Relaxed structures from a DFT study of EtCp adsorbed on Ru(10-15)

They can include metastable forms and reference structures, such as a clean host or a free molecule. Learned potentials proposed many of the starting structures, and made any amorphous part.

A slab (C7H9Ru80), relaxed in rev-vdW-DF2 with the first 40 atoms held:
96
Lattice="12.5651 0 0 -1.1695 10.7792 0 0 0 25" pbc="T T F"
Ru 6.883 0.747 6
Ru 6.591 3.442 6
Ru 6.299 6.136 6
Ru 6.006 8.831 6
Ru 0.308 0.034 6.134
Ru 0.016 2.728 6.134
Ru -0.276 5.423 6.134
Ru -0.569 8.118 6.134
Ru 4.544 1.856 6.803
Ru 4.252 4.551 6.803
Ru 3.96 7.246 6.803
Ru 3.667 9.941 6.803
Ru 10.535 1.143 6.937
Ru 10.242 3.838 6.937
Ru 9.95 6.533 6.937
Ru 9.657 9.227 6.937
Ru 2.498 0.271 7.607
Ru 2.205 2.966 7.607
Ru 1.913 5.661 7.607
Ru 1.621 8.355 7.607
Ru 8.196 2.252 7.741
Ru 7.903 4.947 7.741
Ru 7.611 7.642 7.741
Ru 7.318 10.337 7.741
Ru 0.159 1.381 8.411
Ru -0.134 4.075 8.411
Ru -0.426 6.77 8.411
Ru -0.718 9.465 8.411
Ru 6.149 0.667 8.544
Ru 5.857 3.362 8.544
Ru 5.564 6.057 8.544
Ru 5.272 8.752 8.544
Ru 10.385 2.49 9.214
Ru 10.092 5.185 9.214
Ru 9.8 7.88 9.214
Ru 9.508 10.574 9.214
Ru 3.81 1.777 9.348
Ru 3.518 4.471 9.348
Ru 3.225 7.166 9.348
Ru 2.933 9.861 9.348
Ru 8.349 0.906 10.009
Ru 8.054 3.597 10.005
Ru 7.76 6.295 10.001
Ru 7.47 8.994 10.007
Ru 1.77 0.187 10.119
Ru 1.477 2.891 10.12
Ru 1.183 5.579 10.119
Ru 0.89 8.277 10.117
Ru 6.003 2.016 10.794
Ru 5.712 4.71 10.795
Ru 5.417 7.404 10.795
Ru 5.126 10.099 10.793
Ru 11.964 1.298 10.934
Ru 11.675 3.994 10.943
Ru 11.392 6.689 10.941
Ru 11.091 9.382 10.944
Ru 3.928 0.428 11.643
Ru 3.635 3.12 11.648
Ru 3.346 5.813 11.643
Ru 3.052 8.514 11.648
Ru 9.627 2.415 11.742
Ru 9.331 5.093 11.711
Ru 9.039 7.803 11.71
Ru 8.752 10.487 11.742
Ru 1.578 1.533 12.318
Ru 1.287 4.217 12.324
Ru 1.027 6.928 12.307
Ru 0.703 9.633 12.321
Ru 7.548 0.82 12.472
Ru 7.258 3.511 12.469
Ru 6.971 6.209 12.474
Ru 6.672 8.909 12.469
Ru 11.888 2.627 13.083
Ru 11.605 5.364 13.141
Ru 11.32 8.041 13.147
Ru 11.009 10.763 13.083
Ru 5.32 1.941 13.231
Ru 5.029 4.633 13.23
Ru 4.737 7.333 13.229
Ru 4.443 10.026 13.23
H 8.222 6.256 14.516
C -0.161 6.047 15.116
C -0.246 7.519 15.113
H 8.138 8.661 15.242
C 11.061 5.542 15.26
C 10.159 6.669 15.299
C 10.936 7.877 15.297
H 0.6 8.164 15.349
H 0.745 5.508 15.391
C 8.687 6.569 15.49
H 10.782 4.547 15.611
H 10.566 8.84 15.649
C 8.006 7.844 15.971
H 6.925 7.679 16.082
H 8.474 5.72 16.163
H 8.405 8.176 16.942

A slab (C7H9Ru80), relaxed in rev-vdW-DF2 with the first 40 atoms held:
96
Lattice="12.5651 0 0 -1.1695 10.7792 0 0 0 25" pbc="T T F"
Ru 6.883 0.747 6
Ru 6.591 3.442 6
Ru 6.299 6.136 6
Ru 6.006 8.831 6
Ru 0.308 0.034 6.134
Ru 0.016 2.728 6.134
Ru -0.276 5.423 6.134
Ru -0.569 8.118 6.134
Ru 4.544 1.856 6.803
Ru 4.252 4.551 6.803
Ru 3.96 7.246 6.803
Ru 3.667 9.941 6.803
Ru 10.535 1.143 6.937
Ru 10.242 3.838 6.937
Ru 9.95 6.533 6.937
Ru 9.657 9.227 6.937
Ru 2.498 0.271 7.607
Ru 2.205 2.966 7.607
Ru 1.913 5.661 7.607
Ru 1.621 8.355 7.607
Ru 8.196 2.252 7.741
Ru 7.903 4.947 7.741
Ru 7.611 7.642 7.741
Ru 7.318 10.337 7.741
Ru 0.159 1.381 8.411
Ru -0.134 4.075 8.411
Ru -0.426 6.77 8.411
Ru -0.718 9.465 8.411
Ru 6.149 0.667 8.544
Ru 5.857 3.362 8.544
Ru 5.564 6.057 8.544
Ru 5.272 8.752 8.544
Ru 10.385 2.49 9.214
Ru 10.092 5.185 9.214
Ru 9.8 7.88 9.214
Ru 9.508 10.574 9.214
Ru 3.81 1.777 9.348
Ru 3.518 4.471 9.348
Ru 3.225 7.166 9.348
Ru 2.933 9.861 9.348
Ru 8.349 0.905 10.008
Ru 8.056 3.601 10.008
Ru 7.762 6.292 10.009
Ru 7.47 8.993 10.012
Ru 1.768 0.188 10.118
Ru 1.477 2.887 10.113
Ru 1.183 5.586 10.121
Ru 0.881 8.275 10.115
Ru 6.004 2.017 10.792
Ru 5.711 4.708 10.794
Ru 5.415 7.406 10.793
Ru 5.124 10.099 10.794
Ru 11.965 1.3 10.938
Ru 11.677 3.991 10.934
Ru 11.375 6.694 10.965
Ru 11.087 9.377 10.96
Ru 3.927 0.431 11.641
Ru 3.637 3.121 11.644
Ru 3.345 5.812 11.642
Ru 9.623 2.409 11.744
Ru 9.331 5.092 11.726
Ru 9.031 7.794 11.701
Ru 3.047 8.508 11.652
Ru 8.745 10.501 11.726
Ru 1.575 1.52 12.32
Ru 1.282 4.241 12.322
Ru 1.015 6.909 12.317
Ru 0.723 9.643 12.311
Ru 7.546 0.82 12.471
Ru 7.257 3.516 12.473
Ru 6.956 6.206 12.469
Ru 6.667 8.906 12.472
Ru 12.208 0.015 13.096
Ru 11.9 2.656 13.073
Ru 11.629 5.294 13.108
Ru 5.319 1.94 13.229
Ru 5.027 4.634 13.231
Ru 4.74 7.33 13.229
Ru 11.292 8.042 13.25
Ru 4.444 10.028 13.23
H 9 6.765 14.762
C 9.917 7.327 14.926
H 1.754 9.599 14.918
H 1.544 7.05 15
C 10.019 8.745 15.047
H 9.186 9.444 14.992
C 11.227 6.764 15.118
H 11.445 5.702 15.341
C -0.41 7.854 15.341
C 11.388 9.071 15.312
H -0.787 10.062 15.553
C 1.033 7.707 15.731
C 1.787 9.026 15.863
H 2.846 8.842 16.096
H 1.068 7.157 16.691
H 1.369 9.659 16.66

A slab (C7H9Ru80), relaxed in rev-vdW-DF2 with the first 40 atoms held:
96
Lattice="12.5651 0 0 -1.1695 10.7792 0 0 0 25" pbc="T T F"
Ru 6.883 0.747 6
Ru 6.591 3.442 6
Ru 6.299 6.136 6
Ru 6.006 8.831 6
Ru 0.308 0.034 6.134
Ru 0.016 2.728 6.134
Ru -0.276 5.423 6.134
Ru -0.569 8.118 6.134
Ru 4.544 1.856 6.803
Ru 4.252 4.551 6.803
Ru 3.96 7.246 6.803
Ru 3.667 9.941 6.803
Ru 10.535 1.143 6.937
Ru 10.242 3.838 6.937
Ru 9.95 6.533 6.937
Ru 9.657 9.227 6.937
Ru 2.498 0.271 7.607
Ru 2.205 2.966 7.607
Ru 1.913 5.661 7.607
Ru 1.621 8.355 7.607
Ru 8.196 2.252 7.741
Ru 7.903 4.947 7.741
Ru 7.611 7.642 7.741
Ru 7.318 10.337 7.741
Ru 0.159 1.381 8.411
Ru -0.134 4.075 8.411
Ru -0.426 6.77 8.411
Ru -0.718 9.465 8.411
Ru 6.149 0.667 8.544
Ru 5.857 3.362 8.544
Ru 5.564 6.057 8.544
Ru 5.272 8.752 8.544
Ru 10.385 2.49 9.214
Ru 10.092 5.185 9.214
Ru 9.8 7.88 9.214
Ru 9.508 10.574 9.214
Ru 3.81 1.777 9.348
Ru 3.518 4.471 9.348
Ru 3.225 7.166 9.348
Ru 2.933 9.861 9.348
Ru 8.346 0.903 10.004
Ru 8.052 3.6 10.001
Ru 7.763 6.3 10.008
Ru 7.471 8.988 10.009
Ru 1.77 0.197 10.124
Ru 1.475 2.885 10.121
Ru 1.183 5.585 10.116
Ru 0.892 8.275 10.121
Ru 6.005 2.015 10.793
Ru 5.71 4.711 10.794
Ru 5.422 7.406 10.793
Ru 5.127 10.101 10.794
Ru 11.973 1.297 10.944
Ru 11.688 3.994 10.931
Ru 11.094 9.387 10.943
Ru 11.386 6.679 10.954
Ru 3.93 0.426 11.646
Ru 3.639 3.119 11.644
Ru 3.348 5.82 11.646
Ru 3.054 8.513 11.641
Ru 9.617 2.397 11.708
Ru 9.33 5.105 11.716
Ru 9.046 7.795 11.736
Ru 8.748 10.497 11.726
Ru 1.579 1.531 12.329
Ru 1.33 4.242 12.305
Ru 1.003 6.949 12.323
Ru 0.699 9.615 12.325
Ru 7.551 0.82 12.471
Ru 7.255 3.514 12.469
Ru 6.967 6.211 12.471
Ru 6.672 8.906 12.473
Ru 11.898 2.688 13.12
Ru 11.312 8.054 13.087
Ru 11.008 10.723 13.112
Ru 5.325 1.941 13.229
Ru 5.035 4.638 13.229
Ru 11.618 5.344 13.156
Ru 4.737 7.332 13.229
Ru 4.447 10.025 13.232
H 9.617 10.707 14.584
C 10.424 4.219 15.018
H 9.338 4.303 14.992
C 11.132 2.941 15.122
C -0.023 3.284 15.158
C 0.082 4.753 15.18
C 11.325 5.302 15.281
H 9.43 1.673 15.368
H 1.001 5.289 15.413
C 11.163 0.396 15.544
H 0.777 2.643 15.529
H 12.266 0.474 15.571
H 11.05 6.294 15.639
C 10.464 1.739 15.75
H 9.704 10.435 16.305
H 10.383 1.935 16.837

A slab (C7H9Ru80), relaxed in rev-vdW-DF2 with the first 40 atoms held:
96
Lattice="12.5651 0 0 -1.1695 10.7792 0 0 0 25" pbc="T T F"
Ru 6.883 0.747 6
Ru 6.591 3.442 6
Ru 6.299 6.136 6
Ru 6.006 8.831 6
Ru 0.308 0.034 6.134
Ru 0.016 2.728 6.134
Ru -0.276 5.423 6.134
Ru -0.569 8.118 6.134
Ru 4.544 1.856 6.803
Ru 4.252 4.551 6.803
Ru 3.96 7.246 6.803
Ru 3.667 9.941 6.803
Ru 10.535 1.143 6.937
Ru 10.242 3.838 6.937
Ru 9.95 6.533 6.937
Ru 9.657 9.227 6.937
Ru 2.498 0.271 7.607
Ru 2.205 2.966 7.607
Ru 1.913 5.661 7.607
Ru 1.621 8.355 7.607
Ru 8.196 2.252 7.741
Ru 7.903 4.947 7.741
Ru 7.611 7.642 7.741
Ru 7.318 10.337 7.741
Ru 0.159 1.381 8.411
Ru -0.134 4.075 8.411
Ru -0.426 6.77 8.411
Ru -0.718 9.465 8.411
Ru 6.149 0.667 8.544
Ru 5.857 3.362 8.544
Ru 5.564 6.057 8.544
Ru 5.272 8.752 8.544
Ru 10.385 2.49 9.214
Ru 10.092 5.185 9.214
Ru 9.8 7.88 9.214
Ru 9.508 10.574 9.214
Ru 3.81 1.777 9.348
Ru 3.518 4.471 9.348
Ru 3.225 7.166 9.348
Ru 2.933 9.861 9.348
Ru 8.35 0.905 10.007
Ru 8.054 3.6 10.009
Ru 7.76 6.295 10.021
Ru 7.471 8.989 10.008
Ru 1.772 0.192 10.115
Ru 1.474 2.884 10.112
Ru 1.175 5.58 10.111
Ru 0.889 8.278 10.112
Ru 6.006 2.012 10.793
Ru 5.705 4.705 10.784
Ru 5.411 7.406 10.783
Ru 5.126 10.101 10.791
Ru 11.972 1.298 10.932
Ru 11.677 3.992 10.934
Ru 11.383 6.689 10.933
Ru 11.094 9.384 10.932
Ru 3.629 3.128 11.642
Ru 3.306 5.811 11.604
Ru 3.041 8.507 11.639
Ru 3.933 0.426 11.66
Ru 9.627 2.407 11.744
Ru 9.347 5.102 11.727
Ru 9.054 7.8 11.73
Ru 8.75 10.491 11.745
Ru 1.58 1.534 12.326
Ru 1.283 4.226 12.323
Ru 0.986 6.924 12.322
Ru 0.702 9.62 12.326
Ru 7.562 0.817 12.469
Ru 7.28 3.492 12.452
Ru 6.684 8.932 12.454
Ru 7.005 6.209 12.553
Ru 11.885 2.653 13.079
Ru 11.597 5.348 13.082
Ru 11.304 8.044 13.079
Ru 11.009 10.737 13.079
Ru 5.321 1.92 13.22
Ru 4.981 4.614 13.246
Ru 4.673 7.329 13.237
Ru 4.443 10.04 13.218
C 7.248 5.496 14.734
C 7.082 6.913 14.748
H 8.216 5.002 14.845
H 7.902 7.623 14.858
C 5.977 4.844 15.133
C 5.687 7.217 15.112
H 4.333 2.451 15.316
C 5.008 5.933 15.255
H 6.787 2.944 15.682
H 5.426 8.096 15.707
H 4.052 5.827 15.77
C 6.021 3.645 16.061
C 4.703 2.902 16.264
H 3.9 3.567 16.618
H 4.82 2.087 16.991
H 6.389 3.997 17.046
